Relaxed structures from a DFT study of randomly placed Lu atoms on Al sites in Al3Lu (Pm-3m); 5.8 per 100 lattice sites, or 8% of the Al sites

They can include metastable forms, forms that only their symmetry keeps from distorting, and reference structures, such as a clean host or a free molecule. Many lattices were held, and may come from another functional. Learned potentials proposed many of the starting structures, and made any amorphous part.

A periodic cell (144 Al and 64 Lu atoms), relaxed in PBEsol with the lattice free:
208
Lattice="-0.0067 -12.7385 -8.4486 0.005 -8.5028 12.6889 -16.8584 -0.0032 -0.0086" pbc="T T T"
Lu -12.673 -12.751 -8.432
Lu -8.373 -12.735 -8.447
Al -14.814 -12.745 -6.356
Al -10.521 -12.553 -6.375
Al -6.272 -12.421 -6.363
Al -12.684 -10.643 -6.369
Al -2.193 -12.944 -6.283
Al -8.428 -10.596 -6.333
Al -4.049 -10.607 -6.335
Lu -0.285 -10.645 -6.33
Lu -10.484 -14.858 -4.583
Al -2.214 -14.918 -4.265
Lu -12.718 -12.701 -4.253
Al -14.808 -10.642 -4.284
Lu -12.529 -8.591 -4.278
Al -14.752 -14.907 -4.169
Lu -0.018 -12.86 -4.157
Lu -8.309 -12.688 -4.246
Al -10.502 -10.675 -4.227
Al -6.305 -10.564 -4.204
Lu -8.449 -8.498 -4.218
Lu -4.177 -8.517 -4.237
Lu -0.098 -8.529 -4.225
Al -2.087 -6.402 -4.235
Lu -4.247 -12.694 -4.138
Al -2.128 -10.679 -4.03
Al -6.317 -14.851 -3.941
Al -10.511 -16.888 -2.159
Al -12.611 -14.882 -2.166
Al -10.553 -12.784 -2.195
Al -2.115 -16.981 -2.115
Al -8.464 -14.893 -2.129
Al -4.166 -14.877 -2.095
Al -0.015 -14.903 -2.091
Al -2.1 -12.785 -2.096
Al -14.752 -12.727 -2.101
Al -6.323 -12.72 -2.06
Al -12.574 -10.652 -2.102
Al -0.042 -10.662 -2.086
Al -8.437 -10.623 -2.15
Al -4.217 -10.614 -2.104
Lu -14.741 -8.567 -2.064
Al -10.539 -8.498 -2.11
Al -6.317 -8.513 -2.139
Al -2.111 -8.524 -2.074
Al -4.212 -6.485 -2.119
Al -12.589 -6.397 -2.11
Al -8.465 -6.419 -2.086
Al -0.015 -6.421 -2.091
Al -6.346 -4.588 -2.149
Al -2.086 -4.551 -2.076
Al -10.547 -4.28 -2.055
Al -14.801 -4.156 -2.089
Al -6.356 -16.922 -2.039
Al -6.246 -2.133 -0.495
Lu -8.518 -12.739 -0.092
Lu -4.138 -12.736 -0.056
Al -6.333 -10.613 -0.145
Lu -4.23 -4.357 -0.124
Lu -16.851 -16.983 -0.005
Lu -12.639 -16.993 -0.005
Lu -4.21 -16.955 -0.012
Al -14.751 -14.88 -0.031
Al -2.09 -14.871 0.038
Al -6.319 -14.831 0.026
Lu -16.857 -12.767 -0.008
Lu -12.647 -12.76 -0.016
Al -10.554 -10.634 -0.034
Al -2.092 -10.643 0.002
Lu -4.21 -8.552 0
Lu -8.44 -8.544 -0.035
Al -6.328 -6.477 -0.036
Al -14.75 -6.366 0.008
Al -10.511 -6.388 -0.034
Al -2.133 -6.434 0.03
Lu -8.37 -4.259 -0.007
Lu -12.654 -4.245 0.007
Al -14.807 -2.137 -0.048
Lu -8.443 -16.914 0.11
Al -10.573 -14.864 0.072
Al -14.752 -10.653 0.084
Lu -12.58 -8.513 0.061
Lu -0.058 -8.523 0.097
Lu -0.042 -4.319 0.081
Al -10.526 -2.134 0.164
Al -2.174 -2.197 0.269
Al -8.572 -10.622 2.04
Al -6.286 -4.588 2.041
Al -10.524 -4.449 2.05
Al -16.802 -19.05 2.122
Al -12.677 -19.107 2.15
Al -8.436 -19.105 2.138
Al -4.205 -19.026 2.096
Al -14.743 -16.955 2.094
Al -10.584 -17.026 2.144
Al -6.283 -16.963 2.13
Al -2.106 -16.92 2.083
Al -12.718 -14.87 2.113
Al -16.831 -14.846 2.076
Al -8.395 -14.78 2.142
Al -4.202 -14.822 2.136
Al -14.764 -12.741 2.091
Al -10.556 -12.698 2.098
Al -2.083 -12.749 2.106
Lu -6.305 -12.538 2.082
Al -0.006 -10.652 2.126
Al -12.645 -10.633 2.093
Al -4.056 -10.614 2.118
Al -6.314 -8.619 2.088
Al -14.75 -8.516 2.095
Al -10.512 -8.5 2.077
Al -2.135 -8.533 2.124
Al -8.413 -6.458 2.076
Al -12.63 -6.368 2.073
Al -4.186 -6.439 2.098
Al -0.041 -6.365 2.127
Al -14.775 -4.281 2.099
Al -2.218 -4.251 2.141
Al -16.845 -2.16 2.116
Al -12.868 -2.146 2.106
Al -8.015 -2.113 2.082
Lu -4.671 -2.147 2.066
Lu -4.159 -21.166 4.145
Al -2.102 -19.037 4.078
Lu -12.57 -8.47 4.13
Lu -0.05 -8.476 4.145
Al -14.784 -6.371 4.103
Al -10.483 -6.36 4.139
Lu -8.302 -4.26 4.114
Al -14.793 -19.134 4.247
Al -10.553 -19.143 4.232
Al -6.281 -19.075 4.208
Lu -8.43 -17.111 4.225
Lu -12.714 -17.049 4.247
Lu -4.142 -17.01 4.239
Lu -16.85 -16.898 4.162
Lu -10.526 -14.845 4.232
Al -2.106 -14.838 4.2
Lu -16.844 -12.745 4.221
Lu -12.716 -12.67 4.218
Al -14.757 -10.571 4.2
Al -10.591 -10.608 4.218
Lu -8.428 -8.621 4.164
Lu -4.211 -8.512 4.233
Al -6.34 -6.476 4.171
Al -2.129 -6.367 4.224
Lu -12.693 -4.331 4.198
Lu -0.022 -4.24 4.216
Al -14.732 -14.848 4.285
Lu -6.343 -14.838 4.318
Lu -4.091 -12.665 4.292
Lu -8.479 -12.565 4.32
Al -2.075 -10.594 4.254
Lu -4.282 -4.348 4.292
Al -6.272 -10.613 4.377
Al -10.528 -17.055 6.32
Al -2.103 -16.822 6.314
Al -0.032 -14.853 6.341
Al -2.086 -12.737 6.321
Al -16.822 -10.566 6.296
Al -12.639 -10.58 6.338
Al -10.527 -8.602 6.347
Al -2.103 -8.452 6.302
Lu -14.7 -8.346 6.331
Al -0.074 -6.342 6.318
Al -14.752 -4.338 6.331
Al -14.786 -17.054 6.364
Al -6.302 -17.078 6.36
Al -8.46 -14.903 6.372
Al -4.147 -14.857 6.351
Al -12.608 -14.848 6.351
Al -10.57 -12.662 6.357
Al -6.278 -12.662 6.441
Al -14.743 -12.611 6.356
Al -4.263 -10.593 6.414
Al -6.315 -8.574 6.432
Al -12.416 -6.372 6.355
Lu -8.463 -6.383 6.355
Al -4.262 -6.382 6.353
Al -8.367 -10.58 6.47
Al -2.112 -10.587 8.164
Al -6.297 -14.911 8.331
Al -10.563 -14.879 8.441
Lu -14.733 -14.825 8.434
Lu -0.068 -12.72 8.414
Al -10.525 -10.619 8.449
Al -2.11 -6.288 8.408
Lu -8.502 -12.823 8.489
Lu -4.092 -12.828 8.504
Lu -12.585 -12.644 8.499
Al -14.789 -10.569 8.526
Lu -4.122 -8.406 8.474
Lu -0.051 -8.403 8.456
Al -6.315 -6.336 8.49
Lu -12.557 -8.495 8.555
Lu -8.466 -8.496 8.571
Al -14.724 -6.352 8.553
Al -10.515 -6.345 8.562
Lu -6.251 -10.665 8.902
Al -2.083 -8.207 10.535
Al -12.627 -10.613 10.633
Al -8.668 -10.646 10.611
Al -3.727 -10.62 10.551
Lu -0.423 -10.623 10.579
Al -14.781 -8.532 10.586
Al -6.285 -8.24 10.576
Al -10.542 -8.502 10.656
Lu -0.036 -8.507 12.683

A periodic cell (144 Al and 64 Lu atoms), relaxed in PBEsol with the lattice free:
208
Lattice="-12.6889 -8.4808 -4.2321 -8.444 4.241 12.6496 -4.2416 12.7318 -8.4491" pbc="T T T"
Al -14.835 4.277 -10.583
Al -12.711 6.352 -10.602
Al -14.847 2.181 -8.494
Lu -16.951 4.246 -8.463
Al -10.509 6.326 -8.539
Al -14.896 6.404 -8.518
Al -6.368 10.657 -8.456
Lu -12.8 4.375 -8.427
Lu -12.478 8.377 -8.429
Lu -8.453 8.498 -8.432
Al -10.614 -0.263 -6.477
Al -12.733 -2.175 -6.366
Al -12.976 2.166 -6.379
Al -10.575 4.547 -6.377
Al -6.364 12.725 -6.352
Al -14.85 0.016 -6.31
Al -16.917 2.114 -6.344
Al -19.051 4.201 -6.346
Al -14.856 4.301 -6.31
Al -17.02 6.314 -6.345
Al -12.634 6.388 -6.251
Al -8.432 6.424 -6.345
Lu -14.814 8.404 -6.33
Al -10.539 8.505 -6.302
Al -6.345 8.558 -6.322
Al -8.43 10.647 -6.342
Al -4.277 10.649 -6.339
Al -10.566 2.15 -4.888
Al -10.634 -2.236 -4.485
Al -6.34 6.404 -4.41
Lu -12.753 -4.303 -4.315
Lu -8.578 -0.11 -4.33
Lu -12.632 0.034 -4.3
Al -19.019 2.104 -4.264
Al -19.061 6.286 -4.26
Lu -8.506 8.533 -4.28
Lu -4.14 8.498 -4.309
Al -14.778 -2.126 -4.234
Lu -16.851 0.003 -4.161
Al -14.796 2.134 -4.22
Lu -16.926 4.226 -4.226
Lu -12.625 4.225 -4.232
Lu -4.18 4.3 -4.193
Lu -8.572 4.389 -4.243
Al -14.787 6.334 -4.159
Al -10.598 6.465 -4.221
Lu -17.009 8.394 -4.242
Al -10.552 10.632 -4.227
Al -6.344 10.601 -4.214
Lu -8.473 12.723 -4.231
Lu -12.637 8.534 -4.127
Al -14.838 10.599 -4.109
Lu -6.467 2.18 -3.714
Al -10.608 -0.663 -2.263
Al -12.703 -6.393 -2.168
Al -14.859 -4.283 -2.197
Al -19.007 0.036 -2.151
Al -12.728 2.136 -2.179
Al -14.747 4.215 -2.15
Al -21.186 6.364 -2.168
Lu -10.572 -4.115 -2.125
Al -12.84 -2.169 -2.12
Al -8.314 -2.192 -2.052
Al -16.886 -2.139 -2.137
Al -6.375 -0.22 -2.091
Al -14.747 0.011 -2.146
Lu -9.635 2.016 -2.117
Al -16.93 2.125 -2.145
Al -3.986 2.112 -2.114
Al -19.011 4.202 -2.148
Al -2.089 4.216 -2.133
Al -10.628 4.676 -2.11
Al -6.384 4.677 -2.113
Al -16.872 6.338 -2.133
Al -12.761 6.392 -2.096
Al -4.054 6.381 -2.107
Al -8.603 6.486 -2.08
Al -19.043 8.174 -2.134
Lu -6.315 8.306 -2.124
Al -14.855 8.5 -2.111
Al -10.566 8.572 -2.083
Lu -17.253 10.575 -2.094
Al -12.706 10.646 -2.08
Al -8.441 10.602 -2.108
Al -10.564 12.717 -2.103
Al -8.463 14.808 -2.136
Al -6.361 2.14 -0.196
Al -14.871 -6.438 -0.05
Lu -16.911 0.005 -0.061
Lu -12.628 0.11 -0.065
Al -14.778 2.123 -0.079
Lu -16.835 4.233 -0.099
Lu -4.232 4.243 -0.058
Lu -21.144 4.299 -0.087
Al -19.005 6.31 -0.097
Al -14.845 10.63 -0.056
Lu -12.925 -4.35 -0.041
Lu -16.902 -4.251 -0.041
Al -14.799 -2.074 -0.039
Al -6.309 -2.105 0.032
Lu -4.222 0.013 -0.024
Al -19.009 2.14 -0.015
Al -2.119 2.095 -0.007
Lu -12.627 4.207 -0.02
Lu -8.498 4.272 -0.021
Al -23.283 6.38 -0.02
Al -14.758 6.357 -0.016
Al -10.598 6.43 0.031
Lu -21.126 8.38 0.035
Lu -12.698 8.532 -0.019
Lu -8.468 12.712 -0.004
Lu -12.699 12.753 -0.016
Al -10.582 14.847 -0.042
Lu -10.574 -2.178 0.111
Lu -8.418 0.035 0.05
Al -6.352 6.385 0.142
Lu -16.911 8.385 0.055
Lu -8.523 8.537 0.077
Al -10.595 10.64 0.067
Al -19.006 10.553 0.306
Al -10.529 2.146 0.674
Al -14.794 0.01 2.009
Al -16.869 2.143 2.034
Al -23.252 4.288 2.022
Al -14.79 4.279 2.047
Al -14.858 -4.291 2.074
Al -12.789 -2.153 2.053
Al -8.344 -2.157 2.114
Al -16.954 -2.123 2.058
Al -19.007 0.004 2.068
Al -6.296 0.001 2.096
Al -21.124 2.104 2.053
Al -12.881 2.138 2.117
Al -8.163 2.148 2.129
Al -4.273 2.114 2.066
Lu -19.013 4.342 2.123
Al -6.309 4.265 2.062
Al -10.561 4.508 2.144
Al -12.694 6.384 2.051
Al -8.435 6.369 2.085
Al -10.604 8.373 2.116
Al -14.791 8.507 2.068
Al -16.827 10.622 2.077
Al -12.812 10.636 2.085
Al -8.327 10.613 2.105
Al -18.963 12.745 2.106
Al -14.802 12.75 2.087
Al -10.607 12.823 2.078
Al -12.664 14.88 2.072
Al -10.552 -0.189 2.196
Al -16.836 6.348 2.152
Al -21.208 6.376 2.18
Al -19.025 8.389 2.158
Al -14.823 -2.131 3.899
Lu -10.556 2.163 3.954
Lu -16.902 -4.325 4.127
Lu -16.881 0.069 4.097
Al -19.034 2.083 4.138
Lu -10.595 10.59 4.099
Al -18.965 -2.139 4.2
Lu -21.119 -0.03 4.183
Lu -12.76 -0.006 4.185
Lu -8.367 -0.046 4.243
Al -14.747 2.144 4.225
Lu -21.308 4.18 4.241
Lu -8.357 4.328 4.217
Lu -12.75 4.366 4.224
Al -14.8 6.394 4.169
Al -6.284 6.356 4.178
Lu -12.754 8.411 4.201
Lu -8.374 8.403 4.193
Lu -16.782 8.583 4.208
Al -14.752 10.658 4.219
Lu -12.758 12.829 4.201
Al -6.314 2.115 4.277
Lu -16.744 4.18 4.264
Al -10.558 6.384 4.285
Lu -19.002 6.43 4.543
Al -18.979 -4.201 6.298
Al -21.11 -2.148 6.283
Lu -16.595 -2.129 6.299
Al -18.983 -0.084 6.28
Al -10.596 -0.007 6.317
Al -14.769 0.275 6.318
Al -16.92 2.066 6.279
Al -8.472 2.13 6.307
Al -12.623 2.16 6.303
Al -6.322 4.238 6.321
Al -10.537 4.261 6.306
Al -16.606 6.409 6.346
Al -8.393 6.357 6.341
Al -10.555 8.465 6.305
Al -12.714 10.603 6.279
Al -14.74 4.301 6.414
Al -12.729 6.387 6.42
Al -14.768 8.496 6.396
Al -18.971 -2.137 8.369
Lu -16.801 0.031 8.422
Al -10.531 2.132 8.425
Al -14.769 2.169 8.428
Lu -8.427 4.245 8.424
Al -10.533 6.361 8.373
Al -10.556 10.557 8.363
Lu -12.677 0.086 8.49
Lu -12.603 4.211 8.466
Al -10.523 4.237 10.548
Al -12.631 2.129 10.569
Lu -8.436 4.234 12.631

A periodic cell (144 Al and 64 Lu atoms), relaxed in PBEsol with the lattice free:
208
Lattice="-4.2257 12.7324 0.0027 -0.0066 -0.0057 -16.9031 -16.9165 -4.2485 -0.0081" pbc="T T T"
Al -10.532 -2.107 -16.894
Lu -16.929 -0.009 -16.906
Lu -12.657 -0.007 -16.903
Lu -8.445 0.013 -16.889
Lu -4.273 -0.008 -16.879
Al -2.152 2.132 -16.886
Lu -8.452 4.245 -16.87
Al -10.559 6.33 -16.876
Al -6.378 6.368 -16.88
Al -6.366 2.15 -16.789
Lu -4.26 4.321 -16.815
Al -16.935 -2.154 -14.873
Al -12.674 -2.146 -14.857
Al -14.782 -0.011 -14.885
Al -16.879 2.151 -14.868
Al -19.049 4.238 -14.895
Al -14.776 4.249 -14.869
Al -16.866 6.356 -14.949
Al -19.024 8.481 -14.946
Al -14.773 8.486 -14.857
Al -4.304 10.564 -14.866
Al -10.558 -0.008 -14.811
Al -2.158 0.02 -14.818
Al -6.373 0.108 -14.775
Al -12.669 2.133 -14.846
Al -8.47 2.13 -14.773
Al -4.228 2.158 -14.772
Al -10.578 4.234 -14.808
Al -2.133 4.239 -14.81
Al -12.683 6.344 -14.834
Al -8.443 6.354 -14.769
Al -4.274 6.395 -14.757
Al -10.583 8.329 -14.798
Al -6.371 8.439 -14.75
Al -12.62 10.599 -14.815
Al -6.353 4.275 -14.735
Lu -8.629 10.571 -14.717
Al -19.042 6.351 -13.06
Al -14.786 -2.206 -12.965
Lu -16.871 -0.008 -12.871
Al -18.995 2.142 -12.922
Lu -16.878 8.369 -12.864
Lu -12.714 0.048 -12.797
Lu -16.889 4.355 -12.84
Al -14.718 6.353 -12.757
Lu -4.244 12.657 -12.846
Al -10.626 -2.143 -12.713
Lu -8.477 -0.029 -12.707
Lu -4.253 0.072 -12.651
Al -10.572 2.111 -12.701
Al -6.374 2.123 -12.712
Al -2.073 2.103 -12.722
Al -14.819 2.166 -12.702
Lu -12.686 4.216 -12.744
Lu -8.472 4.252 -12.68
Al -10.631 6.322 -12.708
Lu -12.689 8.491 -12.726
Lu -4.2 8.516 -12.666
Al -6.394 10.596 -12.7
Lu -4.223 4.273 -12.637
Lu -8.51 8.385 -12.586
Al -6.332 6.377 -12.522
Al -10.596 10.599 -12.422
Al -2.01 3.993 -10.657
Al -10.631 4.211 -10.652
Al -18.939 4.599 -10.686
Lu -16.599 -2.193 -10.588
Lu -12.924 -2.206 -10.585
Al -8.617 -2.122 -10.587
Al -10.647 -0.026 -10.637
Al -2.104 0.112 -10.587
Al -6.392 0.155 -10.586
Al -14.818 0.258 -10.584
Al -12.73 2.131 -10.589
Al -8.511 2.083 -10.646
Al -4.218 2.094 -10.617
Lu -17.17 2.17 -10.583
Al -6.367 3.934 -10.585
Al -14.801 4.176 -10.578
Al -16.501 6.337 -10.62
Al -12.743 6.34 -10.625
Al -8.717 6.315 -10.578
Al -3.641 6.424 -10.568
Al -10.671 8.369 -10.566
Al -14.807 8.533 -10.627
Al -6.361 8.702 -10.611
Al -8.356 10.652 -10.588
Al -4.574 10.684 -10.616
Lu -18.991 7.715 -10.429
Lu -6.188 6.357 -8.985
Lu -8.615 4.177 -8.564
Lu -4.023 4.159 -8.571
Lu -10.612 10.645 -8.588
Lu -8.583 0.076 -8.476
Lu -4.177 0.08 -8.451
Al -10.635 2.105 -8.51
Al -6.363 2.109 -8.488
Lu -8.472 8.442 -8.501
Lu -4.07 8.671 -8.504
Al -10.613 -2.138 -8.416
Lu -12.668 -0.003 -8.401
Al -2.035 2.059 -8.435
Lu -12.564 4.309 -8.443
Lu -17.034 4.486 -8.358
Al -14.719 6.284 -8.427
Al -10.604 6.401 -8.404
Lu -12.783 8.418 -8.45
Al -6.411 10.584 -8.392
Lu -16.936 -0.07 -8.327
Lu -14.818 2.236 -8.272
Lu -16.811 8.355 -8.267
Lu -4.281 12.62 -8.253
Al -14.777 -2.229 -8.231
Al -18.973 2.15 -8.237
Al -19.029 6.442 -7.701
Al -8.493 -2.105 -6.354
Al -6.37 0.05 -6.373
Lu -6.341 4.336 -6.446
Al -8.499 6.364 -6.386
Al -4.213 6.372 -6.434
Al -6.355 8.342 -6.402
Al -10.575 8.472 -6.371
Al -8.459 10.577 -6.374
Al -16.931 -2.124 -6.274
Al -12.677 -2.099 -6.303
Al -14.789 -0.09 -6.274
Al -10.569 0.021 -6.307
Al -2.155 0.021 -6.296
Al -16.991 2.098 -6.28
Al -12.57 2.119 -6.305
Al -8.489 2.138 -6.321
Al -4.198 2.139 -6.298
Al -2.131 4.225 -6.28
Al -10.541 4.254 -6.31
Al -14.727 4.374 -6.259
Al -12.706 6.384 -6.254
Al -19.087 4.045 -6.227
Al -16.65 6.394 -6.163
Al -14.743 8.508 -6.223
Al -19.025 8.738 -6.173
Al -4.494 10.551 -6.216
Lu -19.035 6.361 -4.429
Lu -4.251 -0.092 -4.282
Al -14.757 2.077 -4.281
Al -6.358 2.135 -4.327
Al -10.561 6.381 -4.263
Al -10.574 10.611 -4.264
Al -10.524 -2.07 -4.226
Lu -16.932 -0.004 -4.177
Lu -12.663 -0.005 -4.186
Lu -8.444 0.002 -4.225
Lu -0.095 0.068 -4.17
Al -10.537 2.092 -4.194
Al -2.157 2.123 -4.224
Lu -16.888 4.084 -4.176
Lu -12.579 4.169 -4.18
Lu -8.51 4.244 -4.153
Lu -4.225 4.322 -4.21
Al -2.132 6.35 -4.155
Al -6.431 6.355 -4.165
Lu -4.343 8.377 -4.177
Lu -8.473 8.499 -4.222
Lu -12.603 8.567 -4.192
Al -6.363 10.584 -4.152
Al -14.831 -2.076 -4.104
Lu -16.891 8.663 -4.133
Lu -14.783 6.372 -3.871
Al -16.975 -2.117 -2.087
Al -12.676 -2.061 -2.065
Al -8.429 -2.084 -2.097
Al -6.355 -0.085 -2.125
Al -14.792 0.028 -2.081
Al -10.533 0.012 -2.094
Al -2.172 -0.038 -2.097
Al -16.925 2.075 -2.076
Al -12.654 2.083 -2.085
Al -8.373 2.115 -2.088
Lu -4.313 2.139 -2.114
Al -14.761 4.003 -2.106
Al -19.079 4.238 -2.123
Al -10.532 4.207 -2.066
Al -6.371 4.333 -2.078
Al -2.146 4.259 -2.07
Al -17.136 6.354 -2.116
Al -12.445 6.356 -2.091
Al -8.479 6.37 -2.1
Al -4.256 6.357 -2.065
Al -19.075 8.485 -2.107
Al -10.548 8.507 -2.107
Al -6.379 8.476 -2.094
Al -14.747 8.724 -2.089
Al -8.479 10.593 -2.104
Al -4.228 10.584 -2.12
Al -14.771 6.356 -0.189
Al -14.804 -2.131 -0.061
Lu -16.895 4.23 -0.062
Lu -16.879 8.496 -0.066
Al -10.59 10.586 -0.092
Lu -0.046 -0.012 -0.025
Al -14.771 2.096 -0.018
Al -10.553 2.122 -0.004
Lu -12.664 4.234 -0.028
Al -19.063 6.353 -0.048
Al -2.119 6.385 -0.012
Lu -8.466 8.424 -0.035
Lu -12.661 8.476 -0.017
Lu -4.272 8.464 -0.012
Al -6.383 10.589 -0.024
